Relaxed structures from a DFT study of an O vacancy in amorphous Ga2O3

They can include metastable forms and reference structures, such as a clean host or a free molecule. Learned potentials proposed many of the starting structures, and made any amorphous part.

A periodic cell (Ga72O107, charge +2), relaxed in r2SCAN:
179
Lattice="12.9124 0 0 0 12.9124 0 0 0 12.9124" pbc="T T T"
Ga 10.277 6.523 0.015
O 4.134 6.872 0.149
O 4.621 3.105 0.239
Ga 0.285 3.302 0.709
O 0.427 8.833 0.791
Ga 7.917 1.979 0.855
O 11.328 3.387 0.921
O 0.936 1.624 0.986
O 7.424 10.273 1.024
Ga 8.255 11.918 1.038
O 7.005 0.394 1.146
O 9.24 5.166 1.092
Ga 0.889 10.525 1.312
Ga 7.44 5.093 1.382
O 11.502 6.239 1.368
Ga 0.445 6.431 1.383
Ga 3.917 9.579 1.518
O 2.723 10.937 1.505
Ga 10.99 0.225 1.62
O 0.161 12.21 1.631
O 1.063 4.639 1.722
O 9.981 11.565 1.747
O 9.394 1.364 1.821
O 6.962 3.327 1.758
O 4.487 5.035 1.837
Ga 3.686 12.535 1.773
Ga 5.076 3.193 2.069
Ga 4.745 6.979 2.07
O 5.485 8.808 2.099
Ga 10.666 4.615 2.245
O 3.032 8.083 2.21
O 4.804 1.271 2.314
O 6.792 6.484 2.37
O 5.052 11.536 2.651
Ga 0.756 0.847 2.773
Ga 6.361 0.171 2.916
Ga 6.86 9.881 2.863
O 2.571 0.254 3.096
O 11.766 1.002 3.073
O 0.474 7.089 3.137
O 0.929 10.056 3.244
O 7.723 11.673 3.164
Ga 1.729 8.41 3.432
Ga 9.469 10.925 3.449
O 9.557 3.617 3.469
Ga 0.794 4.296 3.538
Ga 9.067 1.866 3.595
O 8.599 9.291 3.609
O 1.212 2.53 3.746
O 11.954 4.854 3.658
O 4.279 3.253 3.797
O 7.281 1.497 3.906
Ga 3.809 1.414 4.036
O 9.78 6.309 3.997
O 4.674 6.585 3.968
Ga 11.748 6.742 4.092
Ga 6.503 6.417 4.191
Ga 3.84 4.971 4.326
O 11.104 8.504 4.397
Ga 1.445 11.277 4.538
O 2.021 5.231 4.582
Ga 4.763 11.343 4.587
O 10.868 11.282 4.583
O 5.285 0.195 4.697
O 6.005 10.023 4.666
O 0.585 12.882 4.673
O 7.22 4.82 4.764
Ga 9.079 4.776 4.789
Ga 9.222 7.936 4.787
Ga 11.61 0.233 4.871
O 9.835 0.875 4.922
O 3.141 10.654 5.016
O 2.206 8.065 5.217
O 7.308 7.621 5.311
Ga 1.197 1.888 5.513
Ga 11.67 9.849 5.492
O 2.928 1.204 5.638
Ga 6.649 1.219 5.677
O 12.281 1.879 5.795
O 12.498 6.443 5.872
Ga 1.432 6.532 5.873
O 0.465 10.423 5.891
O 4.758 4.955 5.981
Ga 6.383 8.995 6.13
O 7.879 2.656 6.192
Ga 6.317 3.891 6.167
O 9.918 4.508 6.423
Ga 2.958 9.302 6.434
O 5.33 2.295 6.497
O 9.805 7.351 6.497
O 7.712 12.896 6.622
Ga 9.453 0.556 6.679
O 1.798 3.098 6.863
O 4.656 8.585 6.946
Ga 11.177 5.749 7.023
O 11.034 12.532 6.956
Ga 3.502 2.198 7.164
O 5.093 11.735 7.207
O 7.512 9.896 7.28
Ga 11.843 2.586 7.376
O 2.255 5.807 7.361
O 11.61 9.424 7.357
Ga 8.738 3.568 7.564
O 7.191 4.692 7.62
Ga 4.011 5.342 7.565
Ga 6.839 11.617 7.612
Ga 0.56 10.035 7.719
O 2.472 10.628 7.674
O 10.021 2.042 7.783
O 12.297 4.323 7.755
O 1.456 8.369 7.75
Ga 10.364 8.219 7.98
Ga 1.228 4.395 8.167
Ga 3.612 11.923 8.216
O 2.98 0.777 8.323
O 3.952 3.689 8.379
Ga 11.87 12.704 8.575
O 12.578 1.533 8.721
O 5.124 6.297 8.695
O 10.754 6.456 8.723
Ga 4.901 8.167 8.76
O 0.095 11.317 9.055
Ga 6.606 5.282 9.211
O 7.578 11.674 9.285
O 9.049 3.828 9.409
Ga 1.722 7.734 9.439
O 9.441 8.843 9.381
Ga 7.807 9.772 9.359
O 6.099 9.188 9.522
Ga 9.897 1.791 9.702
O 1.544 3.453 9.704
O 1.144 6.042 9.705
O 8.122 1.364 9.844
O 10.547 0.003 9.854
Ga 9.655 5.535 9.888
O 3.506 8.076 10.036
Ga 2.537 0.727 10.132
O 7.877 6.251 10.121
O 3.391 11.935 10.15
Ga 4.049 3.567 10.185
O 6 3.871 10.272
Ga 0.101 2.473 10.425
O 0.721 8.895 10.555
O 3.778 1.887 10.805
O 11.137 2.584 10.822
Ga 7.332 2.712 10.827
Ga 0.066 10.622 10.793
Ga 7.346 12.686 10.86
O 0.957 0.91 11.053
Ga 1.512 5.087 11.225
O 8.359 9.981 11.223
O 3.417 4.858 11.335
Ga 9.914 8.971 11.264
O 11.155 10.508 11.3
O 10.349 5.221 11.545
Ga 10.422 12.184 11.55
O 6.386 1.288 11.614
O 6.057 11.421 11.604
Ga 4.297 8.091 11.739
Ga 4.218 11.403 11.699
Ga 7.35 6.821 11.844
O 11.251 7.795 11.801
O 0.409 3.749 11.879
O 6.153 8.19 11.912
Ga 0.117 8.06 12.098
O 0.927 11.339 12.213
O 8.726 12.495 12.163
O 8.582 2.86 12.259
Ga 10.359 3.517 12.252
Ga 6.864 9.852 12.258
Ga 4.731 1.495 12.351
O 8.865 7.62 12.445
O 1.006 6.476 12.505
O 4.013 9.748 12.497
O 6.532 5.375 12.649
O 11.441 0.322 12.709
Ga 0.436 0.151 12.769
O 3.865 12.863 12.85
Ga 4.569 5.042 12.856

A periodic cell (Ga72O107, charge +2), relaxed in HSE06:
179
Lattice="12.9124 0 0 0 12.9124 0 0 0 12.9124" pbc="T T T"
Ga 10.274 6.526 0.008
O 4.144 6.88 0.141
O 4.656 3.104 0.227
Ga 0.267 3.303 0.702
O 0.428 8.863 0.788
Ga 7.935 2.004 0.892
O 11.312 3.405 0.91
O 0.908 1.629 0.981
O 7.424 10.282 1.023
Ga 8.254 11.924 1.043
O 7.03 0.416 1.149
O 9.229 5.183 1.096
Ga 0.901 10.538 1.317
Ga 7.43 5.113 1.375
O 11.49 6.241 1.365
Ga 0.429 6.404 1.39
Ga 3.901 9.558 1.502
O 2.738 10.938 1.516
Ga 10.989 0.224 1.622
O 0.171 12.214 1.627
O 1.042 4.625 1.731
O 9.408 1.377 1.84
O 6.967 3.35 1.769
O 4.493 5.035 1.816
O 9.977 11.573 1.755
Ga 3.697 12.538 1.774
Ga 5.081 3.202 2.061
Ga 4.746 6.976 2.067
O 5.473 8.82 2.104
Ga 10.653 4.623 2.241
O 3.033 8.072 2.214
O 4.83 1.284 2.316
O 6.777 6.49 2.376
O 5.064 11.561 2.654
Ga 0.76 0.846 2.766
Ga 6.371 0.181 2.915
Ga 6.856 9.888 2.859
O 2.586 0.302 3.064
O 11.772 0.982 3.075
O 0.464 7.089 3.13
O 0.948 10.051 3.244
O 7.725 11.674 3.156
Ga 1.726 8.399 3.428
Ga 9.467 10.923 3.447
O 9.555 3.624 3.475
Ga 0.777 4.292 3.545
Ga 9.08 1.87 3.614
O 11.945 4.866 3.65
O 8.595 9.297 3.61
O 1.182 2.53 3.755
O 4.263 3.262 3.779
O 7.299 1.486 3.914
Ga 3.825 1.421 4.028
O 9.775 6.317 3.998
O 4.667 6.564 3.961
Ga 11.741 6.749 4.092
Ga 6.493 6.424 4.194
Ga 3.828 4.964 4.337
O 11.099 8.506 4.403
O 2.01 5.229 4.58
Ga 1.441 11.255 4.551
O 10.857 11.28 4.592
Ga 4.763 11.351 4.569
O 5.291 0.2 4.701
O 6.003 10.036 4.663
O 0.6 12.865 4.652
O 7.214 4.838 4.777
Ga 9.07 4.787 4.785
Ga 9.216 7.939 4.785
Ga 11.621 0.221 4.862
O 9.853 0.881 4.934
O 3.147 10.66 5.017
O 2.194 8.067 5.223
O 7.296 7.636 5.303
Ga 1.206 1.872 5.506
Ga 11.66 9.848 5.501
O 2.938 1.208 5.625
Ga 6.654 1.223 5.679
O 12.3 1.831 5.817
O 12.493 6.443 5.868
Ga 1.426 6.529 5.87
O 0.454 10.418 5.894
O 4.744 4.946 5.987
Ga 6.385 9.013 6.126
O 7.872 2.667 6.185
Ga 6.315 3.896 6.17
O 9.905 4.519 6.415
Ga 2.961 9.306 6.437
O 5.33 2.299 6.49
O 9.8 7.362 6.491
O 7.716 0.001 6.637
Ga 9.464 0.542 6.682
O 1.804 3.074 6.859
O 4.662 8.601 6.949
Ga 11.176 5.738 7.014
O 11.026 12.514 6.975
Ga 3.507 2.181 7.162
O 5.101 11.747 7.248
O 7.512 9.917 7.27
Ga 11.841 2.564 7.376
O 2.236 5.785 7.354
O 11.619 9.41 7.355
Ga 8.74 3.568 7.553
O 7.184 4.678 7.627
Ga 3.99 5.318 7.569
Ga 6.847 11.63 7.618
O 12.296 4.306 7.72
Ga 0.562 10.036 7.72
O 2.467 10.647 7.656
O 10.02 2.035 7.776
O 1.479 8.387 7.77
Ga 10.372 8.209 7.974
Ga 1.221 4.365 8.141
Ga 3.609 11.924 8.227
O 2.984 0.776 8.332
O 3.938 3.673 8.387
Ga 11.863 12.697 8.587
O 12.56 1.528 8.734
O 5.109 6.273 8.688
O 10.748 6.444 8.707
Ga 4.913 8.143 8.748
O 0.086 11.306 9.059
Ga 6.599 5.271 9.209
Ga 7.828 9.765 9.348
O 7.575 11.661 9.29
O 9.072 3.826 9.386
O 9.465 8.848 9.376
Ga 1.736 7.755 9.459
O 6.167 9.087 9.503
Ga 9.899 1.797 9.696
O 1.51 3.475 9.7
O 1.165 6.073 9.726
O 10.548 0.01 9.866
O 8.133 1.363 9.86
Ga 9.651 5.528 9.877
O 3.531 8.084 10.034
Ga 2.534 0.725 10.138
O 7.872 6.233 10.117
Ga 4.058 3.563 10.192
O 3.39 11.939 10.158
O 6.004 3.858 10.273
Ga 0.093 2.48 10.43
O 0.734 8.902 10.58
O 3.756 1.895 10.819
O 11.129 2.587 10.828
Ga 7.317 2.684 10.841
Ga 0.07 10.623 10.801
Ga 7.346 12.67 10.861
O 0.956 0.923 11.052
Ga 1.509 5.094 11.223
O 8.373 9.972 11.214
O 3.414 4.846 11.34
Ga 9.931 8.973 11.257
O 11.161 10.513 11.299
O 10.33 5.224 11.54
O 6.359 1.256 11.577
O 6.055 11.395 11.591
Ga 10.418 12.181 11.552
Ga 4.312 8.1 11.738
Ga 4.221 11.4 11.704
Ga 7.353 6.832 11.828
O 11.258 7.801 11.812
O 0.411 3.756 11.88
O 6.16 8.202 11.927
Ga 0.123 8.063 12.117
Ga 10.343 3.523 12.244
O 0.927 11.358 12.207
O 8.722 12.474 12.162
Ga 4.727 1.493 12.348
O 8.566 2.859 12.268
Ga 6.889 9.852 12.256
O 8.87 7.62 12.427
O 0.998 6.475 12.525
O 3.992 9.747 12.491
O 6.532 5.396 12.643
O 11.435 0.311 12.716
Ga 0.427 0.156 12.766
Ga 4.574 5.049 12.847
O 3.885 12.858 12.856

A periodic cell (Ga72O107, charge +2), relaxed in r2SCAN:
179
Lattice="12.9124 0 0 0 12.9124 0 0 0 12.9124" pbc="T T T"
Ga 10.276 6.537 0.002
O 4.132 6.897 0.202
O 4.54 3.146 0.268
Ga 7.894 1.941 0.748
Ga 0.314 3.308 0.662
O 0.422 8.858 0.788
O 11.361 3.401 0.886
O 0.96 1.633 0.952
O 7.456 10.263 1.01
Ga 8.269 11.9 0.982
O 7.027 0.357 1.142
O 9.257 5.163 1.062
Ga 0.913 10.543 1.3
Ga 7.457 5.067 1.358
O 11.506 6.259 1.357
Ga 0.447 6.436 1.36
O 2.712 10.985 1.381
Ga 10.988 0.257 1.582
O 0.154 12.223 1.593
O 9.401 1.401 1.748
O 6.96 3.298 1.689
O 1.085 4.647 1.677
Ga 4.107 9.814 1.682
O 9.978 11.596 1.739
Ga 3.675 12.566 1.718
O 4.464 5.055 1.913
Ga 5.092 3.178 2.068
Ga 4.748 7.062 2.09
O 5.601 8.799 2.149
Ga 10.682 4.61 2.215
O 4.797 1.248 2.285
O 6.82 6.452 2.349
O 3.143 8.265 2.253
O 5.057 11.468 2.41
Ga 0.758 0.845 2.735
Ga 6.324 0.088 2.877
Ga 6.874 9.928 2.911
O 11.778 1.015 3.042
O 2.558 0.23 3.079
O 0.519 7.111 3.103
O 0.969 10.105 3.24
O 7.717 11.668 3.197
O 9.569 3.623 3.44
Ga 1.765 8.454 3.403
Ga 9.48 10.954 3.443
Ga 9.038 1.875 3.517
Ga 0.816 4.278 3.49
O 11.984 4.861 3.613
O 8.616 9.319 3.64
O 1.242 2.519 3.714
O 7.259 1.486 3.84
O 4.315 3.221 3.792
Ga 3.795 1.392 3.998
O 9.805 6.32 3.983
O 4.703 6.636 3.977
Ga 11.775 6.751 4.048
Ga 3.886 4.983 4.206
Ga 6.533 6.421 4.159
O 11.136 8.511 4.37
O 2.061 5.216 4.505
Ga 1.484 11.317 4.54
O 5.29 0.168 4.633
O 10.893 11.299 4.562
O 7.24 4.82 4.741
O 5.987 10.102 4.75
O 0.588 12.906 4.682
Ga 11.605 0.259 4.843
Ga 9.101 4.781 4.763
Ga 9.251 7.948 4.773
O 9.821 0.893 4.858
O 3.151 10.666 5.078
O 2.19 8.063 5.198
Ga 4.801 11.416 5.188
O 7.323 7.622 5.294
Ga 1.202 1.871 5.485
Ga 11.697 9.861 5.461
O 2.948 1.185 5.624
Ga 6.664 1.251 5.604
O 12.275 1.921 5.755
O 12.514 6.436 5.827
Ga 1.45 6.489 5.781
O 4.759 4.95 5.92
O 0.485 10.44 5.885
Ga 6.317 3.904 6.135
Ga 6.379 8.959 6.129
O 7.899 2.662 6.165
O 9.929 4.532 6.408
O 5.349 2.293 6.468
O 9.827 7.372 6.482
Ga 2.904 9.263 6.462
O 7.703 -0.001 6.57
Ga 9.439 0.624 6.623
O 1.81 3.097 6.824
O 11.014 12.583 6.914
Ga 11.189 5.782 7
O 4.636 8.598 6.967
Ga 3.518 2.229 7.128
O 5.096 11.737 7.121
Ga 11.851 2.621 7.342
O 2.259 5.823 7.304
O 11.608 9.44 7.337
O 7.508 9.88 7.282
Ga 8.739 3.6 7.54
Ga 4.026 5.39 7.497
O 7.187 4.712 7.587
Ga 6.897 11.613 7.573
O 12.316 4.353 7.735
Ga 0.545 10.06 7.713
O 2.484 10.645 7.696
O 10.022 2.081 7.76
O 1.474 8.408 7.76
Ga 10.35 8.249 7.975
Ga 1.254 4.41 8.13
Ga 3.604 11.938 8.227
O 3.036 0.803 8.307
O 3.968 3.74 8.333
Ga 11.858 12.74 8.53
O 12.591 1.556 8.678
O 5.12 6.346 8.663
O 10.752 6.48 8.705
Ga 4.877 8.212 8.801
O 0.072 11.347 9.025
Ga 6.601 5.326 9.172
O 7.572 11.714 9.258
O 9.027 3.85 9.399
O 9.41 8.862 9.374
Ga 7.772 9.801 9.384
Ga 1.728 7.765 9.452
O 6.011 9.355 9.493
Ga 9.891 1.821 9.677
O 1.582 3.461 9.662
O 1.179 6.058 9.675
O 10.541 0.037 9.818
O 8.104 1.399 9.824
Ga 9.655 5.561 9.874
Ga 2.588 0.776 10.127
Ga 4.053 3.635 10.146
O 7.875 6.271 10.104
O 3.495 8.111 10.1
O 3.444 11.973 10.139
O 6.005 3.92 10.237
Ga 0.124 2.495 10.378
O 0.691 8.913 10.537
O 3.862 1.934 10.744
O 11.156 2.613 10.774
Ga 7.365 2.797 10.794
Ga 0.034 10.643 10.76
Ga 7.366 12.751 10.845
O 0.998 0.949 11.024
Ga 1.525 5.126 11.211
O 8.314 9.992 11.228
O 3.425 4.896 11.337
Ga 9.877 8.989 11.265
O 11.127 10.529 11.268
O 10.375 5.247 11.518
Ga 10.44 12.22 11.515
O 6.099 11.52 11.594
O 6.464 1.405 11.715
Ga 4.261 11.466 11.711
O 0.427 3.773 11.835
Ga 7.337 6.816 11.841
O 11.233 7.833 11.804
Ga 4.288 8.146 11.816
O 6.154 8.189 11.827
Ga 0.098 8.098 12.098
O 8.751 12.538 12.133
O 8.623 2.9 12.216
Ga 10.393 3.539 12.221
O 0.915 11.36 12.156
Ga 4.749 1.568 12.332
Ga 6.796 9.88 12.267
O 8.853 7.617 12.431
O 1.002 6.51 12.481
O 6.51 5.374 12.646
O 4.252 9.831 12.573
Ga 0.453 0.163 12.733
O 11.458 0.355 12.671
O 3.842 0.039 12.789
Ga 4.544 5.069 12.902

A periodic cell (Ga72O107, charge +2), relaxed in HSE06:
179
Lattice="12.9124 0 0 0 12.9124 0 0 0 12.9124" pbc="T T T"
O 4.618 3.141 0.234
O 4.14 6.904 0.183
Ga 0.285 3.312 0.658
Ga 7.946 1.992 0.84
O 0.411 8.891 0.787
O 0.922 1.638 0.947
O 11.336 3.426 0.872
O 7.475 10.281 1.015
Ga 8.277 11.923 0.991
O 7.06 0.405 1.13
O 9.242 5.183 1.063
Ga 7.442 5.107 1.347
Ga 0.917 10.556 1.312
O 11.49 6.264 1.351
Ga 0.428 6.41 1.367
O 2.711 10.999 1.448
Ga 11.019 0.229 1.594
O 0.148 12.229 1.596
O 6.976 3.341 1.72
O 1.056 4.633 1.69
Ga 4.088 9.806 1.671
O 9.982 11.597 1.746
Ga 3.695 12.574 1.725
O 9.437 1.402 1.79
O 4.484 5.054 1.862
Ga 5.101 3.199 2.05
Ga 4.744 7.058 2.072
Ga 10.665 4.627 2.21
O 5.585 8.817 2.152
O 4.834 1.272 2.285
O 6.801 6.476 2.349
O 3.14 8.255 2.254
O 5.084 11.49 2.396
Ga 0.768 0.854 2.733
Ga 6.338 0.107 2.865
Ga 6.858 9.955 2.902
O 2.58 0.311 3.036
O 11.789 0.998 3.055
O 0.507 7.109 3.097
O 0.967 10.089 3.25
O 7.726 11.682 3.179
O 9.567 3.632 3.447
Ga 1.761 8.439 3.398
Ga 9.479 10.949 3.439
Ga 0.794 4.283 3.501
Ga 9.073 1.876 3.557
O 11.968 4.879 3.607
O 8.602 9.334 3.649
O 1.207 2.529 3.729
O 7.291 1.477 3.844
O 4.295 3.244 3.767
Ga 3.818 1.413 3.986
O 9.794 6.332 3.98
O 4.687 6.606 3.957
Ga 11.764 6.763 4.05
Ga 3.864 4.977 4.244
Ga 6.514 6.435 4.155
O 11.127 8.517 4.377
O 2.041 5.22 4.516
O 5.302 0.179 4.63
Ga 1.472 11.281 4.558
O 10.883 11.297 4.572
O 7.23 4.847 4.749
O 5.984 10.126 4.749
O 0.613 12.886 4.659
Ga 11.626 0.242 4.84
Ga 9.085 4.797 4.756
Ga 9.238 7.955 4.768
O 9.849 0.895 4.888
O 3.154 10.674 5.085
O 2.18 8.067 5.204
Ga 4.798 11.436 5.19
O 7.303 7.638 5.284
Ga 1.218 1.854 5.479
Ga 11.684 9.859 5.474
O 2.965 1.19 5.608
Ga 6.68 1.262 5.601
O 12.303 1.861 5.783
O 12.505 6.442 5.825
Ga 1.438 6.497 5.793
O 4.746 4.948 5.936
O 0.47 10.437 5.897
O 7.892 2.684 6.147
Ga 6.317 3.914 6.136
Ga 6.38 8.981 6.122
O 9.915 4.543 6.394
O 5.352 2.3 6.453
O 9.815 7.384 6.473
Ga 2.911 9.265 6.466
O 7.71 0.02 6.588
Ga 9.461 0.59 6.64
O 1.821 3.072 6.822
O 11.017 12.55 6.943
Ga 11.186 5.768 6.988
O 4.644 8.608 6.968
Ga 3.528 2.21 7.126
O 5.096 11.743 7.125
Ga 11.848 2.594 7.342
O 2.241 5.798 7.304
O 11.617 9.425 7.338
O 7.509 9.904 7.266
Ga 8.743 3.597 7.526
Ga 4.005 5.359 7.514
O 7.181 4.694 7.596
Ga 6.897 11.626 7.568
O 10.023 2.068 7.748
O 12.314 4.332 7.693
Ga 0.547 10.054 7.72
O 2.484 10.653 7.685
O 1.493 8.418 7.778
Ga 10.36 8.236 7.964
Ga 1.243 4.376 8.101
Ga 3.604 11.935 8.23
O 3.042 0.795 8.311
O 3.957 3.714 8.345
Ga 11.861 12.729 8.551
O 12.572 1.553 8.695
O 5.109 6.312 8.662
O 10.748 6.468 8.685
Ga 4.89 8.177 8.787
O 0.075 11.335 9.035
Ga 6.598 5.302 9.178
O 7.547 11.699 9.258
O 9.063 3.852 9.365
O 9.435 8.863 9.362
Ga 7.798 9.792 9.364
Ga 1.744 7.784 9.474
O 6.085 9.239 9.48
Ga 9.899 1.829 9.671
O 1.541 3.488 9.658
O 1.188 6.092 9.7
O 10.546 0.042 9.828
O 8.128 1.394 9.832
Ga 9.649 5.556 9.857
Ga 2.576 0.761 10.126
O 7.868 6.26 10.094
O 3.522 8.116 10.093
O 3.454 11.974 10.139
Ga 4.055 3.624 10.157
O 6.008 3.896 10.243
Ga 0.115 2.503 10.388
O 0.712 8.923 10.566
O 3.797 1.945 10.77
O 11.145 2.615 10.787
Ga 7.33 2.734 10.813
Ga 0.051 10.646 10.776
Ga 7.353 12.719 10.845
O 0.986 0.951 11.016
Ga 1.52 5.132 11.207
Ga 9.908 8.992 11.247
O 8.348 9.989 11.207
O 3.421 4.885 11.337
O 11.144 10.534 11.266
O 10.344 5.248 11.513
Ga 10.433 12.215 11.515
O 6.39 1.32 11.6
O 6.093 11.462 11.592
Ga 4.26 11.449 11.716
O 0.429 3.779 11.839
Ga 7.34 6.84 11.817
O 11.246 7.832 11.803
Ga 4.297 8.165 11.815
O 6.16 8.217 11.873
Ga 0.108 8.1 12.116
O 8.743 12.51 12.126
O 8.588 2.882 12.233
Ga 10.36 3.544 12.212
O 0.928 11.38 12.162
Ga 4.733 1.55 12.319
Ga 6.861 9.877 12.269
O 8.862 7.626 12.405
O 0.995 6.509 12.504
O 6.518 5.405 12.631
O 4.148 9.828 12.575
Ga 0.443 0.17 12.729
O 11.451 0.337 12.679
O 3.852 0.02 12.797
Ga 4.559 5.077 12.876
Ga 10.272 6.543 12.902

A periodic cell (Ga72O107, charge +2), relaxed in r2SCAN:
179
Lattice="12.9124 0 0 0 12.9124 0 0 0 12.9124" pbc="T T T"
O 4.149 6.897 0.125
O 4.641 3.144 0.227
Ga 0.295 3.321 0.69
Ga 7.948 2.04 0.847
O 0.445 8.825 0.781
O 11.331 3.424 0.87
O 0.917 1.643 0.976
O 7.39 10.362 1
Ga 8.259 11.979 1.022
O 7.032 0.464 1.139
O 9.263 5.227 1.081
O 11.525 6.267 1.34
Ga 0.899 10.53 1.31
Ga 7.459 5.144 1.373
Ga 0.471 6.467 1.366
Ga 3.903 9.592 1.485
O 2.735 10.966 1.49
Ga 10.993 0.277 1.598
O 0.179 12.22 1.623
O 6.99 3.382 1.749
O 1.063 4.657 1.706
O 9.985 11.621 1.718
O 9.423 1.435 1.82
O 4.518 5.076 1.824
Ga 3.701 12.56 1.757
Ga 5.104 3.235 2.057
Ga 4.763 7.016 2.055
O 5.476 8.854 2.084
Ga 10.693 4.628 2.204
O 3.039 8.086 2.178
O 4.849 1.32 2.294
O 6.82 6.536 2.365
O 5.067 11.58 2.649
Ga 0.769 0.853 2.761
Ga 6.827 9.971 2.821
Ga 6.381 0.228 2.911
O 2.599 0.358 3.032
O 11.775 1.005 3.07
O 0.53 7.051 3.136
O 0.954 10.042 3.214
O 7.732 11.745 3.155
Ga 1.745 8.406 3.414
O 8.589 9.349 3.423
Ga 9.476 10.985 3.419
O 9.57 3.677 3.459
Ga 0.8 4.335 3.527
Ga 9.098 1.91 3.604
O 11.945 4.898 3.647
O 1.184 2.561 3.741
O 4.292 3.297 3.78
O 7.309 1.554 3.904
Ga 3.831 1.457 4.001
O 4.695 6.624 3.957
Ga 11.768 6.782 4.078
O 9.792 6.406 4.233
Ga 6.527 6.471 4.185
Ga 3.854 5.012 4.313
O 11.216 8.529 4.26
O 2.031 5.244 4.594
Ga 1.35 11.193 4.593
O 10.834 11.279 4.608
Ga 4.74 11.387 4.585
O 0.607 12.863 4.638
O 5.305 0.237 4.68
Ga 9.223 8.134 4.668
O 6.012 10.081 4.658
Ga 11.619 0.186 4.844
Ga 9.081 4.805 4.801
O 7.228 4.862 4.752
O 9.867 0.915 4.933
O 3.119 10.663 5.001
O 2.224 8.078 5.198
O 7.349 7.671 5.302
Ga 1.219 1.877 5.484
O 2.958 1.226 5.608
Ga 6.67 1.258 5.662
Ga 11.447 9.761 5.66
O 12.31 1.837 5.804
O 12.502 6.442 5.91
Ga 1.458 6.563 5.884
O 0.322 10.407 5.911
O 4.777 4.988 5.966
Ga 6.412 9.044 6.109
O 7.91 2.71 6.174
Ga 6.339 3.932 6.155
O 9.708 8.88 6.291
O 9.949 4.564 6.433
Ga 2.996 9.303 6.427
O 5.361 2.333 6.498
O 7.716 0.026 6.627
Ga 9.473 0.547 6.678
O 1.814 3.086 6.844
O 4.69 8.615 6.938
O 11.026 12.503 6.987
Ga 3.53 2.211 7.137
Ga 11.381 5.55 7.073
O 5.064 11.834 7.186
Ga 11.896 2.482 7.407
O 2.269 5.789 7.352
O 7.377 9.955 7.368
Ga 4.038 5.377 7.548
Ga 8.765 3.59 7.559
O 7.218 4.74 7.603
O 11.824 9.284 7.581
O 2.472 10.678 7.618
Ga 6.797 11.699 7.629
O 1.619 8.366 7.725
Ga 0.629 10.025 7.722
O 10.048 2.05 7.783
O 12.364 4.216 7.87
Ga 10.311 8.359 7.937
Ga 1.336 4.341 8.183
Ga 3.588 11.971 8.202
O 2.977 0.824 8.315
O 3.944 3.723 8.363
O 10.516 6.504 8.418
Ga 11.883 12.657 8.595
O 5.141 6.335 8.671
O 12.622 1.473 8.755
Ga 4.914 8.208 8.752
O 0.168 11.342 9.07
Ga 6.603 5.308 9.194
O 7.554 11.726 9.293
O 9.057 3.877 9.39
Ga 1.76 7.721 9.425
O 9.367 8.807 9.393
Ga 7.762 9.814 9.364
O 6.066 9.199 9.623
Ga 9.913 1.776 9.696
O 1.608 3.402 9.721
O 1.158 6.026 9.684
O 8.132 1.41 9.829
Ga 9.607 5.606 9.822
O 10.546 12.908 9.855
O 3.528 8.069 10.033
Ga 2.547 0.769 10.127
O 7.854 6.301 10.106
O 3.377 11.962 10.132
Ga 4.05 3.579 10.173
O 6.005 3.899 10.251
Ga 0.123 2.47 10.435
O 0.76 8.894 10.533
O 3.824 1.895 10.791
O 11.152 2.605 10.787
Ga 7.351 2.76 10.816
Ga 0.088 10.619 10.78
Ga 7.349 12.735 10.862
O 0.988 0.927 11.081
Ga 1.532 5.11 11.232
Ga 9.909 8.997 11.246
O 8.369 10.043 11.22
O 3.43 4.877 11.322
O 11.166 10.515 11.274
O 10.355 5.282 11.466
O 6.415 1.341 11.618
O 6.049 11.475 11.591
Ga 10.428 12.184 11.555
Ga 4.332 8.124 11.722
Ga 4.211 11.436 11.68
Ga 7.364 6.867 11.844
O 11.274 7.817 11.751
O 0.406 3.78 11.858
O 6.176 8.229 11.99
Ga 0.138 8.078 12.076
O 8.604 2.921 12.24
Ga 10.378 3.574 12.188
Ga 6.863 9.912 12.239
O 0.925 11.328 12.217
O 8.739 12.551 12.152
Ga 4.757 1.525 12.355
O 8.894 7.659 12.42
O 1.026 6.492 12.485
O 4.006 9.778 12.468
O 6.558 5.409 12.634
O 11.455 0.34 12.691
Ga 0.449 0.148 12.77
Ga 4.59 5.075 12.84
O 3.879 12.896 12.838
Ga 10.308 6.559 12.892
